Relaxed structures from a DFT study of S substituting for Si at the coincidence interface of Si-terminated NiSi2(111) with Si-terminated 3C-SiC(111)

They can include metastable forms and reference structures, such as a clean host or a free molecule. Learned potentials proposed many of the starting structures, and made any amorphous part.

A slab (C52Ni36SSi123, net moment 1 μB), relaxed in r2SCAN with the first 53 atoms held:
212
Lattice="11.424 0 0 -5.712 9.8935 0 0 0 33.66" pbc="T T F"
Si -5.708 9.89 13.763
Si 3.042 0.821 14.028
Si 6.178 1.5 14.024
Si 9.194 2.215 14.028
Si 0.776 2.957 14.002
Si 3.931 3.791 14.024
Si 7.038 4.592 14.024
Si 4.911 6.846 14.028
Si -3.531 7.741 14.002
Si 2.766 9.078 14.002
Si -1.379 5.365 14.056
Si 1.758 6.009 14.056
Si -0.368 8.403 14.056
C 9.785 0.465 14.499
C 1.231 1.185 14.499
C 6.131 8.232 14.499
C -1.005 3.548 14.603
C 2.133 4.172 14.607
C -3.157 5.958 14.607
C 0.004 6.592 14.64
C 3.144 7.24 14.603
C -2.128 8.987 14.603
C 1.035 9.646 14.607
C 4.431 2.074 14.676
C 7.415 2.792 14.676
C 5.301 5.017 14.676
Si 5.716 3.294 16.214
Si -5.708 9.89 16.165
Si -1.512 3.404 16.433
Si 1.989 3.573 16.428
Si -3.604 6.382 16.428
Si 3.522 6.873 16.433
Si -1.999 9.499 16.433
Si 1.626 9.821 16.428
Si 0.004 6.592 16.542
Ni 3.898 2.085 16.847
Ni 7.672 2.324 16.847
Ni 5.577 5.473 16.847
Ni 0.246 2.234 17.307
Ni -3.891 8.561 17.307
Ni 3.656 8.981 17.307
Ni -1.802 5.4 17.468
Ni 1.938 5.625 17.468
Ni -0.126 8.751 17.468
Si 2.005 0.93 17.752
Si 5.745 1.109 17.826
Si 9.618 1.262 17.752
Si 3.809 4.361 17.826
Si 7.593 4.412 17.826
Si 5.524 7.69 17.752
Si 0.129 4.414 18.026
Si -1.945 7.572 18.026
Si 1.827 7.79 18.026
Si 0.005 0.001 6.499
Si 3.084 0.756 6.508
Si 6.156 1.518 6.526
Si 9.226 2.284 6.509
Si 0.883 3.054 6.503
Si 3.957 3.802 6.523
Si 7.038 4.558 6.527
Si -1.316 5.332 6.507
Si 1.752 6.083 6.507
Si 4.836 6.839 6.505
Si -3.506 7.597 6.503
Si -0.429 8.365 6.507
Si 2.635 9.124 6.503
C 9.665 0.5 7.076
C 1.322 1.275 7.075
C 4.395 2.024 7.107
C 7.472 2.783 7.112
C -0.88 3.555 7.082
C 2.199 4.315 7.103
C 5.279 5.068 7.106
C -3.07 5.828 7.104
C 0.001 6.592 7.102
C 3.074 7.345 7.081
C 6.158 8.114 7.073
C -2.188 8.869 7.081
C 0.881 9.631 7.103
Si 9.664 0.496 8.978
Si 1.319 1.276 8.977
Si 4.394 2.026 9.011
Si 7.473 2.783 9.014
Si -0.883 3.556 8.985
Si 2.194 4.315 9.007
Si 5.28 5.071 9.011
Si -3.066 5.833 9.008
Si 0.003 6.591 9.006
Si 3.075 7.341 8.985
Si 6.163 8.114 8.976
Si -2.184 8.875 8.984
Si 0.882 9.627 9.007
C 4.839 0.248 9.614
C 7.911 0.998 9.61
C -0.452 1.782 9.562
C 2.631 2.542 9.609
C 5.715 3.293 9.624
C 8.791 4.057 9.616
C 0.432 4.819 9.616
C 3.518 5.576 9.615
C 6.605 6.344 9.609
C -1.747 7.106 9.617
C 1.325 7.849 9.616
C 4.396 8.602 9.562
C -3.934 9.392 9.561
Si -0.465 1.776 11.446
Si 4.409 8.594 11.446
Si -3.933 9.406 11.445
Si 4.837 0.254 11.516
Si 7.915 0.986 11.508
Si 2.618 2.545 11.508
Si 5.716 3.294 11.522
Si 8.787 4.053 11.517
Si 0.421 4.815 11.52
Si 3.523 5.575 11.517
Si 6.615 6.352 11.507
Si -1.744 7.12 11.52
Si 1.335 7.841 11.52
C -5.708 9.89 11.932
C 3.082 0.79 12.111
C 6.154 1.512 12.129
C 9.202 2.265 12.112
C 0.831 3.031 12.1
C 3.953 3.806 12.129
C 7.04 4.565 12.128
C -1.337 5.341 12.145
C 1.758 6.057 12.145
C 4.864 6.827 12.111
C -3.494 7.656 12.1
C -0.41 8.378 12.145
C 2.674 9.089 12.1
Si 3.833 2.17 19.264
Si 7.636 2.23 19.265
Si 5.683 5.488 19.268
Si 0.054 2.208 19.527
Si -3.819 8.745 19.527
Si 3.784 8.83 19.526
Si -1.87 5.469 19.666
Si 1.914 5.527 19.666
Si -0.029 8.78 19.663
Ni 1.982 1.081 20.195
Ni 5.743 1.161 20.183
Ni 9.502 1.176 20.193
Ni 3.848 4.338 20.186
Ni 7.554 4.389 20.186
Ni 5.661 7.634 20.199
Ni 0.034 4.372 20.416
Ni -1.935 7.675 20.397
Ni 1.911 7.731 20.396
Si 0.002 0 20.919
Si 3.841 0.013 21.022
Si 7.628 0.059 21.017
Si 1.956 3.259 21.043
Si 5.714 3.3 21.041
Si 9.49 3.317 21.044
Si 3.805 6.556 21.036
Si 7.564 6.569 21.03
Si 0.003 6.597 21.118
Si 1.944 1.103 22.546
Si 5.728 1.139 22.534
Si 9.508 1.128 22.544
Si 3.839 4.369 22.548
Si 7.587 4.388 22.548
Si 5.704 7.66 22.551
Si 0.015 4.387 22.698
Si -1.908 7.691 22.676
Si 1.914 7.703 22.675
Ni 0.006 0.002 23.247
Ni 3.84 0.02 23.337
Ni 7.619 0.032 23.338
Ni 1.951 3.28 23.385
Ni 5.718 3.302 23.388
Ni 9.486 3.305 23.379
Ni 0.007 6.608 23.434
Ni 3.813 6.559 23.363
Ni 7.6 6.572 23.365
Si 0.002 2.189 24.1
Si -3.809 8.798 24.094
Si 3.82 8.793 24.095
Si 3.837 2.188 24.194
Si 7.602 2.199 24.191
Si -1.916 5.499 24.166
Si 1.915 5.481 24.169
Si 5.71 5.493 24.184
Si 0.015 8.824 24.172
Si 0.004 0.001 25.665
Si 5.717 3.349 25.723
Si 3.814 6.572 25.741
Si 7.613 6.575 25.74
Si -1.932 9.879 25.687
Si 1.946 9.883 25.687
Si 1.96 3.277 25.758
Si 9.479 3.284 25.756
Si 0.006 6.631 25.79
Ni 0.004 2.192 26.367
Ni -1.903 5.494 26.438
Ni 1.91 5.487 26.442
Ni -3.823 8.787 26.371
Ni 3.833 8.784 26.372
Ni 3.869 2.165 26.482
Ni 7.57 2.169 26.479
Ni 5.715 5.51 26.479
Ni 0.008 8.861 26.453
Si 1.906 1.087 27.138
Si 9.529 1.087 27.136
Si 0.003 4.379 27.098
Si 5.717 7.709 27.117
Si 3.818 4.384 27.202
Si 7.616 4.388 27.198
Si -1.909 7.712 27.15
Si 1.922 7.707 27.152
S 5.72 1.095 27.398

A slab (C52Ni36SSi123, net moment 1 μB), relaxed in r2SCAN with the first 53 atoms held:
212
Lattice="11.424 0 0 -5.712 9.8935 0 0 0 33.66" pbc="T T F"
Si -5.708 9.89 13.763
Si 3.042 0.821 14.028
Si 6.178 1.5 14.024
Si 9.194 2.215 14.028
Si 0.776 2.957 14.002
Si 3.931 3.791 14.024
Si 7.038 4.592 14.024
Si 4.911 6.846 14.028
Si -3.531 7.741 14.002
Si 2.766 9.078 14.002
Si -1.379 5.365 14.056
Si 1.758 6.009 14.056
Si -0.368 8.403 14.056
C 9.785 0.465 14.499
C 1.231 1.185 14.499
C 6.131 8.232 14.499
C -1.005 3.548 14.603
C 2.133 4.172 14.607
C -3.157 5.958 14.607
C 0.004 6.592 14.64
C 3.144 7.24 14.603
C -2.128 8.987 14.603
C 1.035 9.646 14.607
C 4.431 2.074 14.676
C 7.415 2.792 14.676
C 5.301 5.017 14.676
Si 5.716 3.294 16.214
Si -5.708 9.89 16.165
Si -1.512 3.404 16.433
Si 1.989 3.573 16.428
Si -3.604 6.382 16.428
Si 3.522 6.873 16.433
Si -1.999 9.499 16.433
Si 1.626 9.821 16.428
Si 0.004 6.592 16.542
Ni 3.898 2.085 16.847
Ni 7.672 2.324 16.847
Ni 5.577 5.473 16.847
Ni 0.246 2.234 17.307
Ni -3.891 8.561 17.307
Ni 3.656 8.981 17.307
Ni -1.802 5.4 17.468
Ni 1.938 5.625 17.468
Ni -0.126 8.751 17.468
Si 2.005 0.93 17.752
Si 5.745 1.109 17.826
Si 9.618 1.262 17.752
Si 3.809 4.361 17.826
Si 7.593 4.412 17.826
Si 5.524 7.69 17.752
Si 0.129 4.414 18.026
Si -1.945 7.572 18.026
Si 1.827 7.79 18.026
Si 0.005 0.001 6.499
Si 3.084 0.756 6.508
Si 6.156 1.518 6.526
Si 9.226 2.284 6.509
Si 0.883 3.054 6.503
Si 3.957 3.802 6.524
Si 7.038 4.558 6.528
Si -1.316 5.332 6.507
Si 1.752 6.083 6.508
Si 4.836 6.839 6.505
Si -3.506 7.597 6.504
Si -0.429 8.365 6.507
Si 2.635 9.124 6.504
C 9.665 0.5 7.076
C 1.322 1.275 7.075
C 4.395 2.024 7.107
C 7.472 2.783 7.112
C -0.88 3.555 7.082
C 2.199 4.315 7.103
C 5.28 5.068 7.106
C -3.07 5.828 7.105
C 0.001 6.592 7.102
C 3.074 7.345 7.082
C 6.158 8.114 7.073
C -2.188 8.869 7.081
C 0.881 9.631 7.103
Si 9.664 0.496 8.978
Si 1.319 1.276 8.977
Si 4.394 2.026 9.012
Si 7.473 2.783 9.015
Si -0.883 3.556 8.985
Si 2.194 4.315 9.007
Si 5.28 5.071 9.011
Si -3.066 5.833 9.008
Si 0.003 6.591 9.006
Si 3.075 7.341 8.985
Si 6.163 8.114 8.976
Si -2.184 8.875 8.985
Si 0.882 9.627 9.007
C 4.839 0.248 9.614
C 7.911 0.998 9.611
C -0.452 1.782 9.562
C 2.631 2.542 9.61
C 5.715 3.293 9.624
C 8.791 4.057 9.616
C 0.432 4.819 9.616
C 3.518 5.576 9.615
C 6.605 6.344 9.609
C -1.747 7.106 9.617
C 1.325 7.849 9.616
C 4.396 8.602 9.562
C -3.934 9.392 9.561
Si -0.465 1.776 11.446
Si 4.409 8.594 11.446
Si -3.933 9.407 11.445
Si 4.838 0.254 11.516
Si 7.915 0.986 11.508
Si 2.618 2.545 11.508
Si 5.716 3.294 11.522
Si 8.787 4.053 11.517
Si 0.421 4.815 11.52
Si 3.523 5.575 11.517
Si 6.615 6.352 11.507
Si -1.744 7.12 11.52
Si 1.335 7.841 11.52
C -5.708 9.89 11.932
C 3.082 0.79 12.111
C 6.154 1.511 12.129
C 9.202 2.265 12.112
C 0.831 3.031 12.1
C 3.953 3.806 12.129
C 7.04 4.565 12.128
C -1.336 5.341 12.145
C 1.758 6.057 12.145
C 4.864 6.827 12.111
C -3.494 7.657 12.1
C -0.41 8.378 12.145
C 2.675 9.089 12.1
Si 3.833 2.167 19.267
Si 7.636 2.225 19.268
Si 5.681 5.486 19.27
Si 0.047 2.202 19.529
Si -3.826 8.747 19.524
Si 3.78 8.833 19.529
Si -1.877 5.467 19.662
Si 1.914 5.528 19.665
Si -0.031 8.783 19.662
Ni 1.979 1.079 20.196
Ni 5.745 1.16 20.187
Ni 9.5 1.171 20.224
Ni 3.847 4.336 20.19
Ni 7.55 4.384 20.187
Ni 5.656 7.634 20.195
Ni 0.029 4.371 20.397
Ni -1.942 7.677 20.388
Ni 1.908 7.734 20.397
Si -5.708 9.888 20.933
Si 3.842 0.016 21.025
Si 7.62 0.055 21.046
Si 1.949 3.259 21.033
Si 9.489 3.321 21.048
Si 3.802 6.557 21.036
Si 7.558 6.568 21.02
Si 5.712 3.296 21.051
Si -0.002 6.594 21.099
Si 1.94 1.103 22.547
Si 7.578 4.381 22.549
Si 5.695 7.662 22.545
Si 5.727 1.138 22.55
Si 9.502 1.127 22.577
Si 3.838 4.367 22.553
Si 0.007 4.387 22.676
Si -1.918 7.693 22.658
Si 1.909 7.709 22.677
Ni 3.839 0.024 23.34
Ni 7.585 6.568 23.34
Ni -5.696 9.884 23.269
Ni 7.601 0.026 23.388
Ni 1.933 3.286 23.366
Ni 5.715 3.296 23.413
Ni 9.491 3.326 23.382
Ni 0 6.597 23.399
Ni 3.81 6.563 23.363
Si 0 2.193 24.1
Si -3.79 8.786 24.11
Si 3.817 8.792 24.1
Si 3.816 2.202 24.183
Si 7.611 2.209 24.187
Si -1.921 5.519 24.176
Si 1.909 5.48 24.167
Si 5.7 5.485 24.182
Si -0.006 8.799 24.177
Si 3.823 0.06 25.692
Si 1.919 3.293 25.74
Si 0.036 6.574 25.733
Si 3.811 6.581 25.739
Si 7.56 6.553 25.69
Si -5.678 9.874 25.686
Si -1.92 3.337 25.756
Si 5.715 3.295 25.773
Si 1.868 9.892 25.759
Ni -0.002 2.191 26.368
Ni -3.757 8.765 26.385
Ni 3.816 8.795 26.368
Ni 3.81 2.212 26.48
Ni 7.618 2.201 26.467
Ni 1.919 5.482 26.452
Ni 5.692 5.485 26.478
Ni -1.913 5.552 26.458
Ni -0.042 8.773 26.459
Si 1.897 1.079 27.139
Si 9.534 1.09 27.084
Si 5.725 7.707 27.138
Si 5.709 1.095 27.197
Si -0.008 4.388 27.151
Si 3.804 4.394 27.178
Si 7.615 4.406 27.197
Si 1.912 7.698 27.151
S -1.905 7.702 27.369

A slab (C52Ni36SSi123, net moment 9.7 μB), relaxed in r2SCAN with the first 53 atoms held:
212
Lattice="11.424 0 0 -5.712 9.8935 0 0 0 33.66" pbc="T T F"
Si -5.708 9.89 13.763
Si 3.042 0.821 14.028
Si 6.178 1.5 14.024
Si 9.194 2.215 14.028
Si 0.776 2.957 14.002
Si 3.931 3.791 14.024
Si 7.038 4.592 14.024
Si 4.911 6.846 14.028
Si -3.531 7.741 14.002
Si 2.766 9.078 14.002
Si -1.379 5.365 14.056
Si 1.758 6.009 14.056
Si -0.368 8.403 14.056
C 9.785 0.465 14.499
C 1.231 1.185 14.499
C 6.131 8.232 14.499
C -1.005 3.548 14.603
C 2.133 4.172 14.607
C -3.157 5.958 14.607
C 0.004 6.592 14.64
C 3.144 7.24 14.603
C -2.128 8.987 14.603
C 1.035 9.646 14.607
C 4.431 2.074 14.676
C 7.415 2.792 14.676
C 5.301 5.017 14.676
Si 5.716 3.294 16.214
Si -5.708 9.89 16.165
Si -1.512 3.404 16.433
Si 1.989 3.573 16.428
Si -3.604 6.382 16.428
Si 3.522 6.873 16.433
Si -1.999 9.499 16.433
Si 1.626 9.821 16.428
Si 0.004 6.592 16.542
Ni 3.898 2.085 16.847
Ni 7.672 2.324 16.847
Ni 5.577 5.473 16.847
Ni 0.246 2.234 17.307
Ni -3.891 8.561 17.307
Ni 3.656 8.981 17.307
Ni -1.802 5.4 17.468
Ni 1.938 5.625 17.468
Ni -0.126 8.751 17.468
Si 2.005 0.93 17.752
Si 5.745 1.109 17.826
Si 9.618 1.262 17.752
Si 3.809 4.361 17.826
Si 7.593 4.412 17.826
Si 5.524 7.69 17.752
Si 0.129 4.414 18.026
Si -1.945 7.572 18.026
Si 1.827 7.79 18.026
S -1.761 7.071 4.858
Si 0.016 0.006 6.443
Si 2.643 9.109 6.446
Si 3.081 0.768 6.518
Si 6.136 1.518 6.48
Si 9.212 2.285 6.451
Si 0.892 3.065 6.458
Si 3.96 3.801 6.509
Si 7.033 4.554 6.537
Si 1.766 6.08 6.514
Si 4.85 6.82 6.463
Si -1.347 5.457 6.575
Si -3.377 7.564 6.574
Si -0.523 8.275 6.582
C 9.668 0.5 7.039
C -0.897 3.622 6.971
C 6.23 8.093 6.966
C 0.837 9.582 6.987
C 1.314 1.282 7.061
C 4.395 2.026 7.104
C 7.468 2.771 7.092
C 2.201 4.314 7.096
C 5.282 5.065 7.105
C 3.092 7.347 7.065
C -3.085 5.812 7.196
C 0.03 6.585 7.187
C -2.191 8.899 7.171
Si 9.667 0.497 8.944
Si 6.19 8.107 8.947
Si 1.315 1.282 8.968
Si 4.397 2.03 9.013
Si 7.47 2.775 9.002
Si -0.89 3.58 8.954
Si 2.197 4.311 9.006
Si 5.277 5.07 9.014
Si 3.088 7.342 8.973
Si 0.868 9.609 8.974
Si -3.077 5.822 9.075
Si 0.023 6.588 9.07
Si -2.185 8.894 9.052
C -0.46 1.799 9.52
C 4.417 8.603 9.52
C 4.849 0.253 9.616
C 7.904 0.983 9.566
C 2.631 2.54 9.599
C 5.718 3.293 9.615
C 8.79 4.046 9.614
C 0.434 4.811 9.616
C 3.517 5.576 9.604
C 6.598 6.346 9.613
C -1.744 7.107 9.642
C 1.338 7.854 9.613
C -3.942 9.398 9.561
Si -0.47 1.783 11.432
Si 4.418 8.595 11.432
Si 4.845 0.258 11.525
Si 7.912 0.979 11.494
Si 2.618 2.544 11.508
Si 5.717 3.295 11.523
Si 8.788 4.045 11.523
Si 0.42 4.807 11.529
Si 3.522 5.575 11.516
Si 6.608 6.357 11.518
Si -1.743 7.12 11.543
Si 1.342 7.846 11.526
Si -3.94 9.411 11.453
C -0.001 0.004 11.917
C 3.085 0.789 12.1
C 6.159 1.512 12.119
C 9.198 2.26 12.094
C 0.83 3.028 12.09
C 3.953 3.806 12.118
C 7.04 4.567 12.118
C -1.336 5.336 12.141
C 1.757 6.057 12.134
C 4.859 6.83 12.101
C -3.496 7.659 12.096
C -0.405 8.38 12.141
C 2.681 9.089 12.083
Si 3.835 2.172 19.272
Si 7.633 2.23 19.263
Si 5.683 5.488 19.274
Si 0.056 2.21 19.525
Si -3.816 8.747 19.528
Si 3.784 8.828 19.525
Si -1.872 5.473 19.665
Si 1.918 5.531 19.667
Si -0.029 8.783 19.665
Ni 1.983 1.083 20.194
Ni 5.748 1.164 20.185
Ni 9.501 1.176 20.174
Ni 3.851 4.34 20.195
Ni 7.552 4.386 20.184
Ni 5.662 7.637 20.194
Ni 0.035 4.374 20.398
Ni -1.933 7.679 20.403
Ni 1.915 7.735 20.398
Si 0.001 0.002 20.912
Si 3.846 0.018 21.031
Si 7.63 0.063 21.025
Si 1.954 3.261 21.041
Si 9.493 3.316 21.027
Si 3.809 6.559 21.042
Si 7.564 6.57 21.027
Si 5.716 3.298 21.063
Si 0.006 6.596 21.107
Si 1.947 1.103 22.549
Si 9.505 1.13 22.526
Si 5.707 7.663 22.549
Si 5.727 1.139 22.553
Si 3.842 4.37 22.573
Si 7.583 4.389 22.551
Si 0.013 4.394 22.681
Si -1.907 7.694 22.687
Si 1.911 7.709 22.681
Ni -0.002 0.006 23.227
Ni 3.842 0.028 23.342
Ni 7.621 0.04 23.348
Ni 9.494 3.309 23.343
Ni 7.592 6.571 23.344
Ni 1.937 3.285 23.368
Ni 5.719 3.298 23.416
Ni 0.011 6.596 23.404
Ni 3.818 6.568 23.362
Si -0.004 2.194 24.098
Si -3.796 8.793 24.089
Si 3.816 8.802 24.097
Si 3.821 2.181 24.209
Si 7.619 2.21 24.186
Si -1.916 5.518 24.165
Si 1.901 5.492 24.185
Si 5.725 5.5 24.208
Si -0.001 8.802 24.165
Si 11.414 0.011 25.637
Si 7.626 0.028 25.715
Si 1.93 3.298 25.736
Si 9.506 3.291 25.714
Si 3.818 6.576 25.735
Si 5.715 3.302 25.771
Si -3.775 6.606 25.785
Si -0.036 6.622 25.826
Si -1.888 9.864 25.787
Ni -3.868 8.835 26.305
Ni 0.004 2.197 26.374
Ni -1.905 5.433 26.389
Ni 1.926 5.485 26.441
Ni 0.067 8.836 26.391
Ni 3.817 8.795 26.373
Ni 3.814 2.216 26.474
Ni 7.62 2.204 26.475
Ni 5.7 5.49 26.473
Si 1.91 1.067 27.105
Si 9.537 1.093 27.088
Si -0.01 4.407 27.115
Si 1.897 7.699 27.117
Si 5.745 7.712 27.102
Si 5.703 1.079 27.168
Si 3.811 4.399 27.164
Si 7.632 4.427 27.17

A slab (C52Ni36SSi123, net moment 12.8 μB), relaxed in r2SCAN with the first 53 atoms held:
212
Lattice="11.424 0 0 -5.712 9.8935 0 0 0 33.66" pbc="T T F"
Si -5.708 9.89 13.763
Si 3.042 0.821 14.028
Si 6.178 1.5 14.024
Si 9.194 2.215 14.028
Si 0.776 2.957 14.002
Si 3.931 3.791 14.024
Si 7.038 4.592 14.024
Si 4.911 6.846 14.028
Si -3.531 7.741 14.002
Si 2.766 9.078 14.002
Si -1.379 5.365 14.056
Si 1.758 6.009 14.056
Si -0.368 8.403 14.056
C 9.785 0.465 14.499
C 1.231 1.185 14.499
C 6.131 8.232 14.499
C -1.005 3.548 14.603
C 2.133 4.172 14.607
C -3.157 5.958 14.607
C 0.004 6.592 14.64
C 3.144 7.24 14.603
C -2.128 8.987 14.603
C 1.035 9.646 14.607
C 4.431 2.074 14.676
C 7.415 2.792 14.676
C 5.301 5.017 14.676
Si 5.716 3.294 16.214
Si -5.708 9.89 16.165
Si -1.512 3.404 16.433
Si 1.989 3.573 16.428
Si -3.604 6.382 16.428
Si 3.522 6.873 16.433
Si -1.999 9.499 16.433
Si 1.626 9.821 16.428
Si 0.004 6.592 16.542
Ni 3.898 2.085 16.847
Ni 7.672 2.324 16.847
Ni 5.577 5.473 16.847
Ni 0.246 2.234 17.307
Ni -3.891 8.561 17.307
Ni 3.656 8.981 17.307
Ni -1.802 5.4 17.468
Ni 1.938 5.625 17.468
Ni -0.126 8.751 17.468
Si 2.005 0.93 17.752
Si 5.745 1.109 17.826
Si 9.618 1.262 17.752
Si 3.809 4.361 17.826
Si 7.593 4.412 17.826
Si 5.524 7.69 17.752
Si 0.129 4.414 18.026
Si -1.945 7.572 18.026
Si 1.827 7.79 18.026
Si 3.086 0.76 6.503
Si 6.155 1.518 6.519
Si 9.225 2.283 6.503
Si 0.881 3.048 6.498
Si 3.958 3.802 6.519
Si 7.034 4.562 6.519
Si -1.317 5.331 6.5
Si 1.756 6.079 6.5
Si 4.836 6.839 6.503
Si -3.505 7.604 6.499
Si -0.429 8.366 6.5
Si 2.634 9.124 6.499
Si -5.708 9.89 6.495
C 9.666 0.501 7.077
C 1.322 1.269 7.077
C 4.398 2.026 7.109
C 7.472 2.787 7.109
C -0.879 3.556 7.082
C 2.197 4.31 7.101
C 5.277 5.069 7.109
C -3.07 5.833 7.101
C 0.004 6.592 7.097
C 3.074 7.346 7.082
C 6.159 8.112 7.077
C -2.185 8.875 7.082
C 0.883 9.633 7.101
Si 9.664 0.497 8.979
Si 1.319 1.273 8.979
Si 4.395 2.027 9.013
Si 7.473 2.784 9.013
Si -0.883 3.557 8.985
Si 2.193 4.313 9.006
Si 5.278 5.071 9.013
Si -3.065 5.835 9.006
Si 0.004 6.592 9.003
Si 3.075 7.342 8.985
Si 6.164 8.112 8.979
Si -2.182 8.877 8.985
Si 0.883 9.628 9.006
C 4.84 0.248 9.614
C 7.911 1 9.608
C -0.452 1.783 9.561
C 2.631 2.54 9.608
C 5.716 3.294 9.624
C 8.791 4.059 9.614
C 0.432 4.819 9.614
C 3.516 5.575 9.614
C 6.605 6.342 9.608
C -1.746 7.107 9.614
C 1.324 7.85 9.614
C 4.396 8.602 9.561
C -3.933 9.391 9.561
Si -0.465 1.776 11.446
Si 4.409 8.594 11.446
Si -3.933 9.406 11.446
Si 4.838 0.254 11.516
Si 7.914 0.986 11.508
Si 2.618 2.544 11.508
Si 5.716 3.294 11.522
Si 8.787 4.054 11.516
Si 0.421 4.815 11.519
Si 3.522 5.574 11.516
Si 6.615 6.352 11.508
Si -1.744 7.12 11.519
Si 1.334 7.841 11.519
C -5.708 9.89 11.931
C 3.082 0.79 12.11
C 6.154 1.512 12.127
C 9.202 2.266 12.11
C 0.831 3.031 12.098
C 3.953 3.806 12.127
C 7.04 4.565 12.127
C -1.336 5.341 12.144
C 1.757 6.057 12.144
C 4.863 6.827 12.11
C -3.494 7.656 12.098
C -0.41 8.378 12.144
C 2.674 9.089 12.098
Si 3.833 2.17 19.264
Si 7.636 2.23 19.265
Si 5.683 5.488 19.268
Si 0.054 2.208 19.527
Si -3.818 8.746 19.527
Si 3.784 8.83 19.526
Si -1.869 5.469 19.667
Si 1.914 5.527 19.666
Si -0.029 8.781 19.663
Ni 1.983 1.082 20.194
Ni 5.744 1.162 20.182
Ni 9.503 1.177 20.193
Ni 3.849 4.338 20.186
Ni 7.555 4.389 20.185
Ni 5.662 7.634 20.199
Ni 0.035 4.373 20.416
Ni -1.934 7.675 20.397
Ni 1.912 7.731 20.396
Si 0.002 0 20.919
Si 3.842 0.014 21.022
Si 7.629 0.06 21.017
Si 1.956 3.259 21.043
Si 5.715 3.3 21.04
Si 9.49 3.317 21.044
Si 3.806 6.556 21.036
Si 7.565 6.57 21.031
Si 0.003 6.598 21.118
Si 1.944 1.103 22.546
Si 5.729 1.138 22.534
Si 9.508 1.128 22.544
Si 3.84 4.369 22.548
Si 7.587 4.388 22.548
Si 5.705 7.66 22.551
Si 0.016 4.386 22.698
Si -1.907 7.691 22.676
Si 1.914 7.703 22.675
Ni 0.006 0.002 23.247
Ni 3.841 0.019 23.337
Ni 7.619 0.032 23.338
Ni 1.952 3.28 23.385
Ni 5.718 3.302 23.387
Ni 9.486 3.304 23.38
Ni 0.007 6.608 23.434
Ni 3.813 6.559 23.363
Ni 7.601 6.571 23.366
Si 0.003 2.189 24.1
Si -3.808 8.797 24.094
Si 3.821 8.792 24.095
Si 3.838 2.188 24.193
Si 7.602 2.199 24.191
Si -1.915 5.498 24.167
Si 1.916 5.48 24.169
Si 5.71 5.493 24.184
Si 0.015 8.824 24.172
Si 0.005 0.001 25.666
Si 5.717 3.349 25.723
Si 3.814 6.572 25.741
Si 7.614 6.575 25.74
Si -1.932 9.878 25.687
Si 1.947 9.882 25.687
Si 1.96 3.276 25.758
Si 9.479 3.283 25.756
Si 0.007 6.631 25.791
Ni 0.005 2.192 26.367
Ni -1.903 5.494 26.438
Ni 1.911 5.486 26.442
Ni -3.823 8.787 26.371
Ni 3.833 8.784 26.372
Ni 3.87 2.164 26.482
Ni 7.57 2.168 26.479
Ni 5.716 5.509 26.478
Ni 0.008 8.86 26.453
Si 1.906 1.087 27.138
Si 9.529 1.086 27.137
Si 0.003 4.379 27.098
Si 5.718 7.708 27.116
Si 3.818 4.384 27.201
Si 7.615 4.388 27.198
Si -1.909 7.711 27.151
Si 1.923 7.707 27.152
S 5.72 1.094 27.4
